Relaxed structures from a DFT study of HCl adsorbed on Al-terminated θ-CuAl2(001) precovered with 5.5 Cl per nm²

They can include metastable forms and reference structures, such as a clean host or a free molecule. Learned potentials proposed many of the starting structures, and made any amorphous part.

A slab (Al64Cl9Cu24H), relaxed in rev-vdW-DF2 with the first 48 atoms held:
98
Lattice="12.0884 0 0 0 12.0884 0 0 0 25" pbc="T T F"
Al 3.979 0.957 6
Al 10.023 0.957 6
Al 0.957 2.065 6
Al 7.001 2.065 6
Al 5.088 3.979 6
Al 11.132 3.979 6
Al 2.065 5.088 6
Al 8.11 5.088 6
Al 3.979 7.001 6
Al 10.023 7.001 6
Al 0.957 8.11 6
Al 7.001 8.11 6
Al 5.088 10.023 6
Al 11.132 10.023 6
Al 2.065 11.132 6
Al 8.11 11.132 6
Cu 0 0 7.218
Cu 6.044 0 7.218
Cu 3.022 3.022 7.218
Cu 9.066 3.022 7.218
Cu 0 6.044 7.218
Cu 6.044 6.044 7.218
Cu 3.022 9.066 7.218
Cu 9.066 9.066 7.218
Al 2.065 0.957 8.435
Al 8.11 0.957 8.435
Al 5.088 2.065 8.435
Al 11.132 2.065 8.435
Al 0.957 3.979 8.435
Al 7.001 3.979 8.435
Al 3.979 5.088 8.435
Al 10.023 5.088 8.435
Al 2.065 7.001 8.435
Al 8.11 7.001 8.435
Al 5.088 8.11 8.435
Al 11.132 8.11 8.435
Al 0.957 10.023 8.435
Al 7.001 10.023 8.435
Al 3.979 11.132 8.435
Al 10.023 11.132 8.435
Cu 0 0 9.653
Cu 6.044 0 9.653
Cu 3.022 3.022 9.653
Cu 9.066 3.022 9.653
Cu 0 6.044 9.653
Cu 6.044 6.044 9.653
Cu 3.022 9.066 9.653
Cu 9.066 9.066 9.653
Al 6.919 2.129 10.689
Al 11.208 3.91 10.703
Al 3.912 6.921 10.689
Al 2.121 11.207 10.69
Al 9.985 6.924 10.775
Al 0.982 8.126 10.85
Al 6.928 8.137 10.768
Al 5.055 10.003 10.847
Al 11.2 10.001 10.778
Al 8.151 11.214 10.77
Al 3.991 1.026 10.89
Al 10.033 1.013 10.909
Al 0.992 2.061 10.893
Al 5.018 4.001 10.902
Al 2.034 5.007 10.91
Al 8.117 5.046 10.869
Cu 9.066 3.012 12.132
Cu 6.062 5.994 12.111
Cu 0.051 6.08 12.105
Cu 9.058 9.043 12.121
Cu 3.014 9.073 12.109
Cu 5.976 12.059 12.086
Cu 12.026 0.098 12.188
Cu 3.034 3.03 12.277
Al 8.144 6.94 12.938
Al 11.191 8.173 12.927
Al 6.935 9.972 12.916
Al 9.933 11.162 12.935
Al 6.838 3.792 13.027
Al 2.247 6.843 13.019
Al 3.797 11.282 13.013
Al 7.766 1.2 13.143
Al 10.313 4.869 13.107
Al 4.809 7.781 13.153
Al 1.219 10.367 13.15
Al 11.134 2.203 13.311
Al 1.902 1.084 13.412
Al 0.995 4.104 13.429
Al 4.998 1.869 13.493
Al 4.159 4.997 13.507
Cl 9.133 5.96 14.833
Cl 5.949 8.997 14.824
Cl 0.099 9.148 14.837
Cl 8.654 11.837 14.802
Cl 1.255 4.831 15.487
Cl 4.917 4.806 15.546
Cl 4.974 1.114 15.55
Cl 10.735 2.1 15.612
Cl 1.642 1.18 15.793
H 0.244 1.626 15.81

A slab (Al64Cl9Cu24H), relaxed in rev-vdW-DF2 with the first 48 atoms held:
98
Lattice="12.0884 0 0 0 12.0884 0 0 0 25" pbc="T T F"
Al 3.979 0.957 6
Al 10.023 0.957 6
Al 0.957 2.065 6
Al 7.001 2.065 6
Al 5.088 3.979 6
Al 11.132 3.979 6
Al 2.065 5.088 6
Al 8.11 5.088 6
Al 3.979 7.001 6
Al 10.023 7.001 6
Al 0.957 8.11 6
Al 7.001 8.11 6
Al 5.088 10.023 6
Al 11.132 10.023 6
Al 2.065 11.132 6
Al 8.11 11.132 6
Cu 0 0 7.218
Cu 6.044 0 7.218
Cu 3.022 3.022 7.218
Cu 9.066 3.022 7.218
Cu 0 6.044 7.218
Cu 6.044 6.044 7.218
Cu 3.022 9.066 7.218
Cu 9.066 9.066 7.218
Al 2.065 0.957 8.435
Al 8.11 0.957 8.435
Al 5.088 2.065 8.435
Al 11.132 2.065 8.435
Al 0.957 3.979 8.435
Al 7.001 3.979 8.435
Al 3.979 5.088 8.435
Al 10.023 5.088 8.435
Al 2.065 7.001 8.435
Al 8.11 7.001 8.435
Al 5.088 8.11 8.435
Al 11.132 8.11 8.435
Al 0.957 10.023 8.435
Al 7.001 10.023 8.435
Al 3.979 11.132 8.435
Al 10.023 11.132 8.435
Cu 0 0 9.653
Cu 6.044 0 9.653
Cu 3.022 3.022 9.653
Cu 9.066 3.022 9.653
Cu 0 6.044 9.653
Cu 6.044 6.044 9.653
Cu 3.022 9.066 9.653
Cu 9.066 9.066 9.653
Al 6.926 2.126 10.697
Al 11.207 3.917 10.7
Al 3.913 6.919 10.691
Al 2.127 11.209 10.695
Al 9.992 6.931 10.78
Al 6.928 8.146 10.768
Al 11.203 9.992 10.772
Al 8.145 11.205 10.773
Al 4.002 1.028 10.911
Al 10.016 0.992 10.863
Al 1.026 2.045 10.909
Al 5.018 3.998 10.913
Al 2.037 5.012 10.901
Al 8.12 5.058 10.858
Al 0.986 8.12 10.857
Al 5.057 10.015 10.857
Cu 12.065 0.052 12.119
Cu 9.072 3.026 12.11
Cu 6.065 5.993 12.112
Cu 0.048 6.068 12.127
Cu 3.023 9.069 12.106
Cu 9.069 9.073 12.135
Cu 6.002 12.067 12.109
Cu 3.027 3.021 12.299
Al 8.151 6.956 12.92
Al 11.199 8.174 12.93
Al 6.941 9.973 12.928
Al 9.971 11.196 12.931
Al 6.86 3.803 13.033
Al 2.258 6.849 13.008
Al 3.807 11.283 13.023
Al 11.274 2.246 13.053
Al 4.835 7.8 13.142
Al 7.789 1.229 13.162
Al 10.33 4.83 13.169
Al 1.235 10.357 13.164
Al 1.889 1.053 13.505
Al 5.008 1.889 13.505
Al 1.052 4.154 13.496
Al 4.16 4.999 13.508
Cl 8.965 0.056 14.828
Cl 9.101 6.014 14.818
Cl 5.953 8.999 14.834
Cl 0.101 9.147 14.835
Cl 4.872 1.124 15.542
Cl 1.229 1.111 15.575
Cl 1.202 4.759 15.616
Cl 4.893 4.832 15.554
H 11.511 3.635 16.283
Cl 10.318 3.083 16.392

A slab (Al64Cl9Cu24H), relaxed in rev-vdW-DF2 with the first 48 atoms held:
98
Lattice="12.0884 0 0 0 12.0884 0 0 0 25" pbc="T T F"
Al 3.979 0.957 6
Al 10.023 0.957 6
Al 0.957 2.065 6
Al 7.001 2.065 6
Al 5.088 3.979 6
Al 11.132 3.979 6
Al 2.065 5.088 6
Al 8.11 5.088 6
Al 3.979 7.001 6
Al 10.023 7.001 6
Al 0.957 8.11 6
Al 7.001 8.11 6
Al 5.088 10.023 6
Al 11.132 10.023 6
Al 2.065 11.132 6
Al 8.11 11.132 6
Cu 0 0 7.218
Cu 6.044 0 7.218
Cu 3.022 3.022 7.218
Cu 9.066 3.022 7.218
Cu 0 6.044 7.218
Cu 6.044 6.044 7.218
Cu 3.022 9.066 7.218
Cu 9.066 9.066 7.218
Al 2.065 0.957 8.435
Al 8.11 0.957 8.435
Al 5.088 2.065 8.435
Al 11.132 2.065 8.435
Al 0.957 3.979 8.435
Al 7.001 3.979 8.435
Al 3.979 5.088 8.435
Al 10.023 5.088 8.435
Al 2.065 7.001 8.435
Al 8.11 7.001 8.435
Al 5.088 8.11 8.435
Al 11.132 8.11 8.435
Al 0.957 10.023 8.435
Al 7.001 10.023 8.435
Al 3.979 11.132 8.435
Al 10.023 11.132 8.435
Cu 0 0 9.653
Cu 6.044 0 9.653
Cu 3.022 3.022 9.653
Cu 9.066 3.022 9.653
Cu 0 6.044 9.653
Cu 6.044 6.044 9.653
Cu 3.022 9.066 9.653
Cu 9.066 9.066 9.653
Al 6.922 2.129 10.693
Al 11.209 3.916 10.693
Al 3.918 6.926 10.699
Al 2.128 11.21 10.691
Al 9.989 6.928 10.771
Al 6.931 8.141 10.775
Al 11.202 9.99 10.776
Al 8.142 11.204 10.769
Al 4.001 1.029 10.911
Al 10.011 0.988 10.856
Al 1.029 2.043 10.91
Al 5.013 4.004 10.915
Al 2.045 5.016 10.915
Al 8.117 5.056 10.859
Al 0.989 8.119 10.86
Al 5.058 10.011 10.857
Cu 12.061 0.05 12.113
Cu 9.063 3.022 12.108
Cu 6.067 5.997 12.119
Cu 0.051 6.067 12.117
Cu 3.025 9.062 12.109
Cu 9.068 9.065 12.136
Cu 5.993 12.064 12.111
Cu 3.021 3.018 12.305
Al 8.168 6.935 12.93
Al 11.191 8.161 12.927
Al 6.944 9.973 12.921
Al 9.96 11.199 12.926
Al 11.281 2.248 13.024
Al 6.844 3.795 13.028
Al 2.242 6.856 13.039
Al 3.793 11.28 13.022
Al 1.219 10.342 13.149
Al 7.775 1.229 13.159
Al 10.35 4.817 13.157
Al 4.814 7.782 13.176
Al 1.878 1.041 13.512
Al 4.994 1.876 13.516
Al 1.047 4.156 13.512
Al 4.152 5 13.511
Cl 8.986 0.097 14.835
Cl 9.144 5.947 14.836
Cl 5.992 9.006 14.825
Cl 0.053 9.163 14.825
Cl 4.905 4.804 15.55
Cl 4.837 1.108 15.556
Cl 1.149 1.181 15.565
Cl 1.219 4.893 15.558
Cl 3.051 8.048 16.683
H 3.116 9.315 16.939

A slab (Al64Cl9Cu24H), relaxed in rev-vdW-DF2 with the first 48 atoms held:
98
Lattice="12.0884 0 0 0 12.0884 0 0 0 25" pbc="T T F"
Al 3.979 0.957 6
Al 10.023 0.957 6
Al 0.957 2.065 6
Al 7.001 2.065 6
Al 5.088 3.979 6
Al 11.132 3.979 6
Al 2.065 5.088 6
Al 8.11 5.088 6
Al 3.979 7.001 6
Al 10.023 7.001 6
Al 0.957 8.11 6
Al 7.001 8.11 6
Al 5.088 10.023 6
Al 11.132 10.023 6
Al 2.065 11.132 6
Al 8.11 11.132 6
Cu 0 0 7.218
Cu 6.044 0 7.218
Cu 3.022 3.022 7.218
Cu 9.066 3.022 7.218
Cu 0 6.044 7.218
Cu 6.044 6.044 7.218
Cu 3.022 9.066 7.218
Cu 9.066 9.066 7.218
Al 2.065 0.957 8.435
Al 8.11 0.957 8.435
Al 5.088 2.065 8.435
Al 11.132 2.065 8.435
Al 0.957 3.979 8.435
Al 7.001 3.979 8.435
Al 3.979 5.088 8.435
Al 10.023 5.088 8.435
Al 2.065 7.001 8.435
Al 8.11 7.001 8.435
Al 5.088 8.11 8.435
Al 11.132 8.11 8.435
Al 0.957 10.023 8.435
Al 7.001 10.023 8.435
Al 3.979 11.132 8.435
Al 10.023 11.132 8.435
Cu 0 0 9.653
Cu 6.044 0 9.653
Cu 3.022 3.022 9.653
Cu 9.066 3.022 9.653
Cu 0 6.044 9.653
Cu 6.044 6.044 9.653
Cu 3.022 9.066 9.653
Cu 9.066 9.066 9.653
Al 3.92 0.893 10.703
Al 11.172 3.944 10.706
Al 6.917 8.168 10.68
Al 11.21 9.958 10.682
Al 0.958 2.091 10.845
Al 6.934 2.095 10.764
Al 2.07 5.111 10.808
Al 8.172 5.136 10.809
Al 10.053 0.953 10.889
Al 5.051 3.971 10.85
Al 3.982 7.037 10.881
Al 10.039 6.984 10.893
Al 1.047 8.084 10.911
Al 5.023 10.052 10.888
Al 2.042 11.09 10.925
Al 8.153 11.125 10.854
Cu 0.033 0.062 12.136
Cu 2.998 3.042 12.111
Cu 6.017 6.006 12.112
Cu 0.055 6.089 12.136
Cu 9.086 9.036 12.094
Cu 6.06 12.039 12.103
Cu 9.069 3.003 12.154
Cu 3.044 9.097 12.276
Al 8.138 0.88 12.945
Al 6.93 3.897 12.943
Al 3.79 5.239 13.019
Al 11.308 8.284 13.028
Al 6.857 9.783 12.992
Al 2.197 0.856 13.08
Al 10.319 4.865 13.141
Al 7.949 7.111 13.06
Al 10.343 10.847 13.148
Al 4.766 1.709 13.189
Al 11.257 2.196 13.183
Al 1.08 4.113 13.378
Al 1.969 7.12 13.491
Al 5.021 7.896 13.514
Al 1.056 10.219 13.508
Al 4.166 11.047 13.502
Cl 5.901 2.936 14.84
Cl 9.122 6.021 14.812
Cl 8.978 11.8 14.814
Cl 1.186 7.543 15.486
Cl 4.911 10.893 15.542
Cl 1.289 11.093 15.502
Cl 1.503 3.985 15.607
Cl 4.915 7.213 15.576
Cl 11.06 2.003 15.757
H 0.074 2.853 15.843
